Relaxed structures from a DFT study of interstitial H in amorphous In-Sn-Zn oxide (In:Sn:Zn = 3:1:2)

They can include metastable forms and reference structures, such as a clean host or a free molecule. Learned potentials proposed many of the starting structures, and made any amorphous part.

A periodic cell (HIn30O85Sn10Zn20, charge +1), relaxed in r2SCAN:
146
Lattice="12.2943 0 0 0 12.2943 0 0 0 12.2943" pbc="T T T"
O 10.977 1.322 0.128
O 6.85 10.934 0.095
In 10.922 5.156 0.275
O 0.789 5.018 0.628
In 4.918 6.511 0.716
O 8.97 8.454 0.737
O 3.376 10.147 0.832
Zn 8.899 10.439 0.831
In 3.526 0.072 0.875
O 8.022 1.87 0.917
O 3.416 2.696 0.935
O 5.619 4.582 0.947
In 5.439 9.601 0.884
Zn 1.575 3.253 1.057
In 7.715 3.969 1.168
In 11.076 8.36 1.161
O 10.988 10.446 1.229
Zn 1.512 6.656 1.382
O 0.952 8.61 1.537
Zn 7.018 0.312 1.618
O 10.077 3.755 1.618
O 5.155 0.89 1.859
O 6.074 7.912 1.912
O 3.352 6.836 1.963
O 11.025 6.493 2.095
Zn 8.033 7.594 2.126
In 10.866 1.925 2.198
O 8.126 5.676 2.413
O 8.527 11.486 2.445
In 4.714 3.096 2.524
O 12.05 0.264 2.665
O 0.641 2.83 2.723
In 2.246 9.804 2.722
O 2.702 11.871 2.878
O 5.445 10.478 2.965
O 6.648 3.594 3.124
Zn 9.853 5.058 3.059
In 11.235 10.77 3.313
O 1.316 6.22 3.466
In 1.422 1.045 3.702
O 10.507 8.796 3.735
In 4.678 0.002 3.803
O 3.726 4.566 3.805
O 9.607 1.699 3.888
Zn 0.797 4.362 3.916
O 6.685 0.673 3.969
Sn 3.258 6.597 3.988
In 11.811 7.144 4.022
O 3.401 8.711 4.023
O 3.454 1.901 4.086
O 7.728 7.742 4.103
In 5.862 8.776 4.074
In 7.054 5.646 4.305
O 11.253 5.078 4.422
O 0.724 10.193 4.38
Sn 8.266 11.869 4.382
O 5.248 6.704 4.544
In 7.509 2.501 4.682
O 8.606 4.324 4.922
O 10.187 11.543 4.996
In 9.034 8.653 5.443
O 7.567 10.313 5.367
O 0.279 1.199 5.469
Sn 3.693 3.45 5.502
O 5.652 2.88 5.644
Sn 10.532 1.188 5.654
O 1.69 4.115 5.662
Zn 3.557 9.734 5.68
O 3.752 11.668 5.652
O 0.206 7.576 5.937
O 2.906 6.767 6.029
O 8.389 1.079 6.063
Sn 10.181 4.81 6.113
O 9.624 6.728 6.248
O 5.257 9 6.202
Sn 0.261 9.561 6.238
O 10.806 2.967 6.544
Zn 0.785 2.727 6.638
O 6.815 5.762 6.677
O 10.592 9.335 6.714
In 4.9 6.787 6.785
Zn 1.382 5.852 6.92
O 2.929 2.21 7.003
H 2.318 8.359 6.978
O 2.206 9.338 7.003
O 4.307 4.605 7.135
Zn 6.213 3.94 7.18
Sn 3.673 0.432 7.295
O 7.812 8.405 7.277
O 11.782 5.327 7.404
In 6.637 10.103 7.383
O 10.392 0.503 7.632
Zn 10.058 10.87 7.619
O 0.194 11.088 7.6
Zn 11.24 7.317 7.7
Sn 8.301 6.596 7.919
O 9.132 4.626 8.007
O 5.434 0.243 8.068
In 8.396 1.131 8.239
Zn 12.201 0.637 8.331
O 6.985 2.74 8.447
O 8.292 11.163 8.371
O 0.433 2.527 8.514
Zn 3.134 3.904 8.512
O 0.347 8.326 8.643
In 11.024 3.8 8.739
O 4.801 7.41 8.734
O 2.087 5.48 8.907
O 2.567 12.106 8.868
O 9.871 7.14 9.094
In 1.269 10.168 9.14
O 5.917 10.19 9.43
O 7.334 6.151 9.676
In 5.646 1.53 9.772
O 9.482 2.459 9.826
O 3.707 2.559 9.809
Zn 6.158 8.043 9.949
In 7.916 4.09 9.952
In 3.317 7.279 10.104
Zn 4.25 10.86 10.059
O 0.216 0.535 10.24
O 7.442 0.54 10.203
O 2.938 9.482 10.17
Zn 12.156 7.937 10.419
Sn 7.666 10.792 10.413
Sn 2.243 1.122 10.524
O 7.854 8.814 10.475
O 11.614 4.308 10.69
In 1.401 5.056 10.867
Zn 11.912 2.351 11.035
O 6.352 3.102 11.032
In 8.962 7.176 11.023
O 4.17 0.271 11.058
O 0.308 9.94 11.069
O 1.514 2.858 11.334
O 1.574 7.27 11.293
O 3.574 5.467 11.366
O 9.41 11.4 11.38
In 9.009 1.219 11.537
O 4.98 8.032 11.587
In 4.47 3.655 11.661
O 11.001 7.144 11.698
O 8.791 5.064 11.779
Zn 1.956 9.232 12.013
In 11.93 11.681 12.053
O 1.686 0.195 12.283

A periodic cell (HIn30O85Sn10Zn20, charge +1), relaxed in HSE06:
146
Lattice="12.2943 0 0 0 12.2943 0 0 0 12.2943" pbc="T T T"
O 1.705 0.249 0.048
O 10.984 1.308 0.117
O 6.758 10.951 0.061
In 10.926 5.169 0.239
O 0.787 5.034 0.603
In 4.896 6.517 0.726
O 7.985 1.898 0.844
O 8.973 8.466 0.759
Zn 8.923 10.451 0.837
In 3.537 0.011 0.898
O 3.445 2.775 0.945
O 5.65 4.622 0.924
In 5.433 9.594 0.9
O 3.371 10.122 0.863
Zn 1.59 3.276 1.049
In 7.72 3.984 1.158
In 11.069 8.361 1.18
O 11.008 10.447 1.258
Zn 6.979 0.326 1.534
Zn 1.473 6.629 1.461
O 0.961 8.601 1.549
O 10.107 3.754 1.58
O 5.125 0.878 1.88
O 6.061 7.907 1.911
O 3.339 6.791 1.986
O 11.08 6.494 2.089
Zn 8.019 7.582 2.123
In 10.896 1.933 2.191
O 8.147 5.664 2.43
O 8.434 11.51 2.403
In 4.715 3.099 2.54
O 12.068 0.253 2.644
O 0.65 2.833 2.714
In 2.253 9.775 2.754
O 2.695 11.843 2.909
Zn 9.894 5.063 3.017
O 5.424 10.454 2.99
O 6.654 3.575 3.092
In 11.295 10.751 3.347
O 1.316 6.216 3.514
In 1.425 1.051 3.687
O 10.518 8.778 3.718
O 3.719 4.549 3.826
In 4.672 12.282 3.818
O 9.624 1.746 3.86
Zn 0.781 4.351 3.943
O 6.656 0.663 4.024
Sn 3.269 6.572 4.004
O 3.412 8.68 4.035
O 3.447 1.892 4.095
In 11.814 7.147 4.053
O 7.72 7.742 4.107
In 5.848 8.746 4.072
In 7.069 5.648 4.309
Sn 8.239 11.854 4.342
O 11.23 5.085 4.431
O 0.729 10.123 4.422
O 5.257 6.675 4.544
In 7.504 2.494 4.66
O 10.16 11.579 4.913
O 8.563 4.318 4.965
O 0.245 1.22 5.42
In 9.046 8.643 5.428
O 7.606 10.312 5.374
Sn 3.691 3.434 5.511
Sn 10.508 1.196 5.626
O 5.657 2.918 5.61
O 1.689 4.091 5.678
Zn 3.578 9.729 5.694
O 3.788 11.66 5.685
O 8.401 1.086 6.039
O 2.921 6.745 6.032
O 0.192 7.556 5.969
Sn 10.159 4.799 6.114
O 9.621 6.721 6.249
O 5.284 8.976 6.195
Sn 0.297 9.529 6.318
O 10.765 2.959 6.538
Zn 0.769 2.693 6.641
O 6.814 5.786 6.704
O 10.604 9.391 6.651
In 4.9 6.769 6.797
Zn 1.386 5.809 6.921
H 2.363 8.277 6.89
O 2.926 2.189 7
O 2.242 9.249 6.991
O 4.308 4.584 7.133
Zn 6.227 3.943 7.161
Sn 3.67 0.428 7.313
O 7.86 8.414 7.28
O 11.761 5.306 7.397
In 6.654 10.07 7.374
O 10.382 0.467 7.601
Zn 9.973 10.856 7.578
O 0.336 11.123 7.572
Zn 11.237 7.287 7.693
Sn 8.308 6.604 7.922
O 9.136 4.645 8.021
O 5.422 0.304 8.084
In 8.39 1.134 8.218
Zn 12.166 0.609 8.357
O 7.014 2.752 8.433
O 8.251 11.177 8.37
O 0.376 2.502 8.509
Zn 3.148 3.895 8.521
O 0.249 8.455 8.611
In 11.014 3.799 8.734
O 4.797 7.393 8.741
O 2.07 5.449 8.895
O 2.631 12.106 8.914
O 9.869 7.156 9.093
In 1.276 10.211 9.183
O 5.906 10.195 9.4
O 7.355 6.166 9.675
In 5.657 1.565 9.765
O 9.483 2.456 9.819
O 3.714 2.56 9.831
In 7.926 4.101 9.945
Zn 6.152 8.037 9.965
Zn 4.245 10.888 10.04
In 3.326 7.299 10.11
O 7.435 0.554 10.189
O 2.936 9.494 10.182
O 0.282 0.508 10.258
Zn 12.127 7.994 10.403
Sn 7.619 10.807 10.417
O 7.836 8.832 10.497
Sn 2.28 1.129 10.563
O 11.622 4.305 10.677
In 1.402 5.07 10.856
Zn 11.937 2.34 11.013
O 6.332 3.151 10.984
In 8.96 7.198 11.011
O 4.163 0.279 11.099
O 0.326 9.977 11.103
O 1.547 7.28 11.202
O 1.526 2.864 11.328
O 3.562 5.484 11.356
O 9.34 11.398 11.394
In 9.019 1.213 11.518
O 4.965 8.028 11.602
In 4.481 3.693 11.665
O 10.984 7.173 11.699
O 8.798 5.085 11.77
Zn 1.952 9.198 12.026
In 12.003 11.706 12.132

A periodic cell (HIn30O85Sn10Zn20, charge +1), relaxed in r2SCAN:
146
Lattice="12.2943 0 0 0 12.2943 0 0 0 12.2943" pbc="T T T"
O 10.898 1.337 0.156
O 6.937 10.943 0.174
In 10.956 5.173 0.276
O 0.817 5.028 0.618
In 5 6.462 0.639
O 9.01 8.429 0.746
In 3.482 0.026 0.788
O 5.704 4.537 0.849
O 3.398 10.112 0.799
Zn 8.929 10.422 0.825
O 8.015 1.849 0.893
O 3.433 2.73 0.875
In 5.468 9.569 0.858
Zn 1.603 3.268 1.077
O 11.047 10.413 1.111
In 7.796 3.981 1.16
In 11.11 8.341 1.168
Zn 1.547 6.686 1.31
Zn 6.971 0.332 1.518
O 0.978 8.594 1.541
O 10.091 3.781 1.628
O 5.112 0.859 1.757
O 3.408 6.77 1.862
O 6.084 7.861 1.883
O 11.112 6.48 2.086
Zn 8.042 7.602 2.123
In 10.901 1.948 2.187
In 4.765 3.062 2.437
O 8.18 5.69 2.41
O 12.027 0.265 2.64
O 0.664 2.817 2.726
In 2.239 9.792 2.726
O 8.935 11.199 2.654
O 2.718 11.831 2.816
O 5.471 10.405 2.904
O 6.7 3.588 3.061
Zn 9.929 5.119 3.063
In 11.077 10.806 3.22
O 1.39 6.173 3.433
O 6.855 0.607 3.661
In 1.419 0.977 3.657
O 10.564 8.749 3.724
In 4.751 12.257 3.704
O 3.837 4.483 3.779
Sn 3.341 6.492 3.843
O 9.686 1.711 3.899
O 3.507 1.813 3.944
Zn 0.838 4.336 3.948
In 11.96 7.2 4.038
O 3.335 8.6 4.045
O 7.711 7.726 4.095
In 5.852 8.751 4.082
In 7.092 5.605 4.275
O 0.67 10.328 4.265
O 11.338 5.162 4.436
Sn 8.319 11.818 4.444
In 7.618 2.458 4.546
O 5.259 6.657 4.538
O 8.682 4.313 4.884
O 10.249 11.529 5.12
Sn 3.771 3.216 5.433
In 9.039 8.631 5.397
O 7.511 10.273 5.369
O 0.348 1.107 5.492
O 5.752 2.771 5.525
O 4.147 11.498 5.536
O 1.846 3.985 5.581
Sn 10.597 1.2 5.662
Zn 3.505 9.586 5.722
O 0.457 7.818 5.901
O 8.361 1.031 6.002
H 2.609 5.496 6.014
O 2.874 6.455 5.993
Sn 10.247 4.836 6.096
Sn 0.274 9.805 6.145
O 9.619 6.728 6.229
O 5.21 8.844 6.215
O 10.935 3.012 6.485
Zn 0.935 2.665 6.632
O 6.839 5.669 6.636
O 10.606 9.278 6.656
O 2.962 1.899 6.819
In 4.949 6.679 6.772
O 2.2 10.305 6.926
Zn 6.256 3.828 7.075
O 4.33 4.444 7.068
Sn 3.3 12.282 7.149
O 7.789 8.341 7.25
O 11.763 5.466 7.427
Zn 1.185 6.543 7.432
In 6.602 10.027 7.361
O 10.391 0.614 7.631
Zn 10.104 10.871 7.631
Zn 11.088 7.548 7.672
O 12.133 10.997 7.78
Sn 8.301 6.54 7.898
O 9.155 4.586 7.983
In 8.417 1.1 8.218
O 8.314 11.129 8.324
O 4.945 12.177 8.258
Zn 12.202 0.661 8.386
O 6.94 2.604 8.35
O 0.519 2.578 8.5
Zn 3.111 3.964 8.47
O 0.525 8.149 8.592
In 11.103 3.839 8.701
O 4.839 7.312 8.709
O 2.13 12.247 8.831
O 2.13 5.574 8.938
O 9.839 7.166 9.083
In 1.308 10.151 9.054
O 6 10.064 9.428
In 5.531 1.464 9.619
O 7.341 6.099 9.649
O 9.445 2.466 9.819
O 3.635 2.603 9.753
In 7.903 4.036 9.911
Zn 6.216 7.997 9.913
Zn 4.327 10.92 9.867
O 7.367 0.482 10.146
In 3.381 7.316 10.12
O 3.015 9.52 10.066
O 0.032 0.672 10.299
Zn 12.247 7.931 10.423
Sn 7.709 10.759 10.379
Sn 2.151 1.179 10.481
O 7.888 8.786 10.543
O 11.626 4.351 10.669
O 6.32 3.017 10.891
In 1.448 5.055 10.884
O 4.085 0.283 10.977
In 8.998 7.148 11.033
O 0.344 9.924 10.964
Zn 11.829 2.42 11.117
O 3.62 5.459 11.33
O 1.649 7.305 11.331
O 9.422 11.406 11.34
O 1.472 2.885 11.359
In 8.968 1.21 11.49
O 5.032 8.019 11.549
In 4.492 3.623 11.584
O 11.047 7.15 11.671
O 8.818 5.052 11.757
Zn 1.993 9.296 11.955
In 11.883 11.683 11.964
O 1.638 0.172 12.216

A periodic cell (HIn30O85Sn10Zn20, charge +1), relaxed in HSE06:
146
Lattice="12.2943 0 0 0 12.2943 0 0 0 12.2943" pbc="T T T"
O 10.897 1.331 0.152
O 6.908 10.942 0.174
In 10.959 5.183 0.252
O 0.813 5.031 0.601
In 4.987 6.469 0.646
O 7.989 1.871 0.847
O 5.734 4.571 0.826
O 9.018 8.43 0.758
O 3.404 10.098 0.815
Zn 8.929 10.423 0.828
In 3.481 12.275 0.797
O 3.459 2.8 0.885
In 5.47 9.569 0.877
Zn 1.613 3.276 1.072
O 11.067 10.41 1.114
In 7.8 3.995 1.156
In 11.109 8.343 1.169
Zn 1.535 6.672 1.349
Zn 6.936 0.367 1.492
O 0.985 8.592 1.55
O 10.107 3.783 1.602
O 5.074 0.848 1.768
O 3.409 6.731 1.882
O 6.078 7.863 1.88
O 11.142 6.487 2.074
Zn 8.034 7.59 2.117
In 10.913 1.954 2.181
O 8.188 5.679 2.429
In 4.758 3.073 2.455
O 12.023 0.265 2.635
O 0.669 2.817 2.721
In 2.229 9.78 2.745
O 8.95 11.18 2.669
O 2.705 11.814 2.831
O 5.453 10.388 2.93
O 6.697 3.573 3.039
Zn 9.955 5.127 3.032
In 11.076 10.807 3.225
O 1.394 6.175 3.46
O 6.855 0.59 3.65
In 1.41 0.977 3.647
O 10.576 8.739 3.728
In 4.741 12.25 3.711
O 3.84 4.48 3.802
O 9.692 1.733 3.882
O 3.501 1.812 3.941
Sn 3.345 6.482 3.859
Zn 0.834 4.332 3.967
In 11.964 7.2 4.05
O 7.707 7.728 4.098
O 3.323 8.587 4.054
In 5.851 8.735 4.084
In 7.105 5.612 4.285
O 0.654 10.315 4.278
O 11.321 5.173 4.437
Sn 8.318 11.814 4.437
In 7.609 2.45 4.525
O 5.266 6.65 4.537
O 8.649 4.304 4.909
O 10.244 11.553 5.103
Sn 3.764 3.203 5.438
In 9.046 8.62 5.389
O 7.545 10.274 5.382
O 0.322 1.126 5.46
O 5.744 2.773 5.502
Sn 10.582 1.213 5.644
O 1.852 3.977 5.591
O 4.149 11.514 5.55
Zn 3.523 9.598 5.725
O 0.461 7.824 5.904
O 8.359 1.031 5.976
H 2.638 5.493 6.029
O 2.897 6.447 5.998
Sn 10.23 4.833 6.088
O 9.606 6.717 6.227
O 5.228 8.842 6.211
Sn 0.28 9.799 6.154
O 10.905 3.016 6.468
Zn 0.929 2.648 6.628
O 6.835 5.672 6.648
O 10.611 9.284 6.635
O 2.948 1.877 6.8
In 4.96 6.679 6.775
O 2.201 10.315 6.924
Zn 6.258 3.814 7.058
O 4.332 4.427 7.062
O 7.806 8.325 7.245
Sn 3.298 12.28 7.161
O 11.746 5.471 7.414
Zn 1.173 6.541 7.447
In 6.638 10 7.358
O 10.373 0.615 7.611
Zn 10.101 10.876 7.608
Zn 11.077 7.557 7.668
O 12.139 10.991 7.775
Sn 8.304 6.529 7.897
O 9.162 4.591 7.989
In 8.411 1.095 8.209
O 6.949 2.591 8.338
O 8.314 11.129 8.329
O 4.924 12.203 8.278
Zn 12.167 0.657 8.409
O 0.466 2.569 8.486
Zn 3.145 3.981 8.492
O 0.511 8.165 8.589
In 11.106 3.863 8.692
O 4.833 7.3 8.709
O 2.14 12.246 8.844
O 2.123 5.565 8.948
O 9.826 7.173 9.076
In 1.308 10.158 9.056
O 6.009 10.068 9.406
In 5.535 1.472 9.618
O 7.354 6.089 9.64
O 9.43 2.463 9.826
O 3.642 2.598 9.766
In 7.91 4.034 9.909
Zn 6.208 7.997 9.923
Zn 4.327 10.924 9.853
O 7.359 0.478 10.139
In 3.387 7.317 10.123
O 3.014 9.517 10.051
O 0.062 0.655 10.317
Zn 12.259 7.952 10.434
Sn 7.696 10.762 10.379
Sn 2.171 1.17 10.498
O 7.879 8.792 10.557
O 11.636 4.348 10.659
O 6.308 3.039 10.855
In 1.461 5.051 10.889
O 4.073 0.278 10.995
In 9.001 7.158 11.019
O 0.366 9.946 10.971
Zn 11.843 2.412 11.103
O 3.623 5.46 11.318
O 1.658 7.305 11.314
O 1.485 2.878 11.351
O 9.385 11.406 11.351
In 8.971 1.203 11.482
In 4.512 3.643 11.59
O 5.023 8.017 11.56
O 11.038 7.165 11.668
O 8.825 5.073 11.755
Zn 2.005 9.277 11.957
In 11.92 11.694 11.998
O 1.649 0.198 12.244

A periodic cell (HIn30O85Sn10Zn20, charge +1), relaxed in r2SCAN:
146
Lattice="12.2943 0 0 0 12.2943 0 0 0 12.2943" pbc="T T T"
O 10.883 1.367 0.171
O 6.91 10.966 0.172
In 10.925 5.17 0.292
O 0.788 5.059 0.627
In 4.939 6.493 0.726
In 3.471 0.036 0.811
O 8.972 8.452 0.769
O 3.383 10.125 0.823
Zn 8.908 10.44 0.834
O 7.981 1.863 0.903
O 3.406 2.766 0.914
O 5.667 4.575 0.885
In 5.459 9.6 0.889
Zn 1.573 3.298 1.08
O 11.034 10.417 1.132
In 7.749 3.99 1.176
In 11.05 8.344 1.261
Zn 6.938 0.354 1.546
Zn 1.487 6.66 1.457
O 0.962 8.594 1.544
O 10.058 3.779 1.638
O 5.077 0.884 1.793
O 6.051 7.891 1.919
O 3.355 6.726 1.968
O 11.098 6.463 2.121
Zn 8.006 7.614 2.138
In 10.872 1.956 2.212
O 8.15 5.697 2.426
In 4.704 3.088 2.505
O 12.023 0.271 2.622
O 8.911 11.249 2.641
O 0.642 2.832 2.736
In 2.211 9.8 2.752
O 2.693 11.841 2.836
O 5.505 10.449 2.916
O 6.655 3.594 3.078
Zn 9.889 5.112 3.066
In 11.061 10.828 3.237
O 1.331 6.194 3.525
O 6.811 0.625 3.69
In 1.402 0.995 3.663
O 10.533 8.758 3.688
In 4.71 12.263 3.737
O 3.735 4.489 3.846
O 9.653 1.718 3.914
O 3.459 1.838 4.004
Zn 0.809 4.33 3.965
Sn 3.294 6.519 3.99
O 3.375 8.661 4.031
In 11.872 7.181 4.098
O 7.703 7.751 4.109
In 5.819 8.767 4.096
In 7.073 5.633 4.302
O 0.641 10.303 4.295
O 11.286 5.111 4.439
Sn 8.28 11.824 4.439
O 5.27 6.664 4.531
In 7.551 2.46 4.577
O 8.615 4.299 4.909
O 10.21 11.523 5.108
In 9.025 8.651 5.412
O 7.497 10.286 5.383
O 0.299 1.085 5.484
Sn 3.705 3.28 5.504
O 5.694 2.813 5.559
O 4.112 11.464 5.555
Sn 10.549 1.178 5.674
O 1.715 4.018 5.693
Zn 3.462 9.493 5.796
O 8.327 1.03 6.016
O 2.948 6.69 6.01
O 0.35 7.77 5.97
Sn 10.192 4.783 6.092
O 9.629 6.707 6.199
O 5.226 8.868 6.245
Sn 0.26 9.782 6.181
O 10.852 2.967 6.532
Zn 0.916 2.553 6.678
O 6.832 5.714 6.686
O 10.597 9.279 6.661
O 2.911 1.893 6.819
Zn 1.421 5.775 6.82
In 4.908 6.71 6.8
O 2.171 10.279 6.975
Zn 6.245 3.872 7.093
O 4.309 4.466 7.127
Sn 3.313 12.29 7.155
O 11.811 5.391 7.346
O 7.83 8.38 7.27
In 6.598 10.038 7.381
O 10.354 0.561 7.638
Zn 11.214 7.386 7.556
Zn 10.071 10.82 7.679
Sn 8.341 6.581 7.903
O 12.111 10.956 7.852
O 9.169 4.617 8.001
In 8.397 1.107 8.23
O 4.949 12.214 8.278
Zn 12.122 0.641 8.44
O 6.942 2.641 8.366
O 8.287 11.139 8.352
O 0.467 2.541 8.537
Zn 3.17 4.081 8.599
H 1.154 7.474 8.617
In 11.093 3.836 8.707
O 0.501 8.194 8.691
O 4.878 7.295 8.769
O 2.14 12.292 8.84
O 2.046 5.617 8.897
O 9.937 7.185 9.047
In 1.34 10.264 9.119
O 5.989 10.075 9.458
In 5.528 1.508 9.64
O 7.407 6.141 9.67
O 9.442 2.473 9.827
O 3.636 2.64 9.789
In 7.907 4.057 9.926
Zn 4.341 10.96 9.9
Zn 6.238 8.012 9.954
O 3.022 9.556 10.097
O 7.352 0.511 10.16
In 3.424 7.356 10.172
O 0.033 0.663 10.337
Sn 7.693 10.782 10.401
Sn 2.142 1.219 10.5
O 7.92 8.809 10.531
Zn 12.176 8.047 10.561
O 11.604 4.378 10.672
O 6.31 3.066 10.912
In 1.413 5.118 10.885
O 4.072 0.319 10.998
In 9.012 7.152 11.001
O 0.346 9.971 10.995
Zn 11.817 2.439 11.123
O 3.583 5.475 11.329
O 1.627 7.345 11.273
O 1.452 2.924 11.363
O 9.403 11.43 11.363
In 8.951 1.23 11.509
In 4.481 3.653 11.635
O 5.033 8.025 11.597
O 11.007 7.164 11.735
O 8.806 5.054 11.774
Zn 1.98 9.279 12.006
In 11.887 11.721 12.035
O 1.633 0.219 12.246

A periodic cell (HIn30O85Sn10Zn20, charge +1), relaxed in HSE06:
146
Lattice="12.2943 0 0 0 12.2943 0 0 0 12.2943" pbc="T T T"
O 10.884 1.362 0.163
O 6.879 10.968 0.174
In 10.934 5.182 0.261
O 0.788 5.064 0.602
In 4.929 6.506 0.742
O 5.712 4.624 0.848
O 8.981 8.459 0.793
O 3.389 10.105 0.841
Zn 8.908 10.442 0.84
In 3.47 12.275 0.824
O 7.958 1.886 0.858
O 3.438 2.851 0.921
In 5.463 9.601 0.912
Zn 1.586 3.307 1.071
O 11.057 10.417 1.137
In 7.757 4.008 1.172
In 11.048 8.35 1.262
Zn 6.901 0.397 1.522
Zn 1.474 6.643 1.495
O 10.079 3.787 1.607
O 0.973 8.59 1.55
O 5.035 0.872 1.807
O 6.048 7.896 1.922
O 3.355 6.692 1.992
O 11.141 6.473 2.104
Zn 8 7.606 2.141
In 10.885 1.966 2.201
In 4.695 3.09 2.526
O 8.16 5.688 2.451
O 12.016 0.273 2.614
O 0.648 2.832 2.728
O 8.927 11.227 2.66
In 2.201 9.784 2.774
O 5.478 10.428 2.946
O 2.681 11.82 2.853
O 6.649 3.572 3.045
Zn 9.923 5.13 3.024
In 11.059 10.83 3.241
O 1.334 6.19 3.552
O 6.812 0.605 3.675
In 1.392 0.991 3.652
O 10.546 8.747 3.692
In 4.7 12.254 3.746
O 9.663 1.745 3.894
O 3.741 4.482 3.869
O 3.448 1.833 4.005
Zn 0.797 4.323 3.98
Sn 3.297 6.505 4.008
O 3.357 8.646 4.048
In 11.882 7.186 4.11
O 7.697 7.756 4.119
In 5.811 8.747 4.102
In 7.088 5.646 4.318
O 0.625 10.3 4.307
O 11.266 5.127 4.436
Sn 8.279 11.818 4.435
In 7.542 2.452 4.549
O 5.276 6.654 4.53
O 8.572 4.287 4.944
O 10.206 11.549 5.091
In 9.032 8.643 5.409
O 7.529 10.288 5.401
O 0.275 1.104 5.451
O 5.689 2.809 5.532
Sn 3.701 3.265 5.508
O 4.118 11.488 5.577
Sn 10.534 1.192 5.654
O 1.717 4.002 5.698
Zn 3.48 9.518 5.801
O 8.323 1.03 5.986
O 2.965 6.664 6.016
O 0.351 7.791 5.97
Sn 10.173 4.779 6.079
O 9.616 6.696 6.194
O 5.238 8.865 6.245
Sn 0.263 9.789 6.19
O 10.826 2.972 6.508
O 10.599 9.293 6.642
Zn 0.904 2.537 6.671
O 6.821 5.718 6.7
O 2.902 1.88 6.812
Zn 1.438 5.737 6.843
In 4.909 6.704 6.808
O 2.168 10.299 6.973
Zn 6.248 3.855 7.073
O 4.311 4.438 7.122
Sn 3.313 0.001 7.174
O 11.795 5.39 7.323
O 7.846 8.364 7.267
In 6.63 10.008 7.38
Zn 11.212 7.385 7.543
O 10.333 0.567 7.618
Zn 10.066 10.829 7.661
O 12.115 10.96 7.848
Sn 8.342 6.568 7.898
O 9.174 4.617 8
In 8.387 1.1 8.219
O 4.931 12.239 8.302
O 6.949 2.626 8.355
O 8.285 11.137 8.36
Zn 12.079 0.643 8.466
O 0.41 2.534 8.52
Zn 3.194 4.053 8.607
H 1.149 7.522 8.608
In 11.094 3.865 8.693
O 0.487 8.223 8.688
O 4.869 7.288 8.774
O 2.158 -0.001 8.861
O 2.036 5.565 8.891
O 9.926 7.182 9.032
In 1.337 10.285 9.126
O 5.999 10.075 9.439
In 5.534 1.512 9.646
O 7.422 6.132 9.66
O 9.428 2.469 9.834
O 3.649 2.622 9.814
In 7.915 4.053 9.925
Zn 4.342 10.96 9.889
Zn 6.232 8.01 9.967
O 3.018 9.556 10.082
O 7.345 0.504 10.155
In 3.435 7.366 10.183
O 0.07 0.642 10.355
Sn 7.68 10.783 10.404
Sn 2.168 1.206 10.529
Zn 12.185 8.071 10.568
O 7.912 8.811 10.553
O 11.614 4.374 10.657
O 6.301 3.086 10.877
In 1.427 5.111 10.878
O 4.061 0.301 11.025
In 9.017 7.155 10.976
O 0.367 9.994 11.007
Zn 11.83 2.429 11.1
O 1.631 7.342 11.239
O 3.582 5.48 11.313
O 1.463 2.914 11.354
O 9.364 11.428 11.375
In 8.955 1.223 11.501
In 4.507 3.686 11.638
O 5.023 8.025 11.612
O 10.995 7.184 11.727
O 8.818 5.074 11.768
Zn 1.986 9.262 12.01
In 11.925 11.736 12.075
O 1.643 0.25 12.288
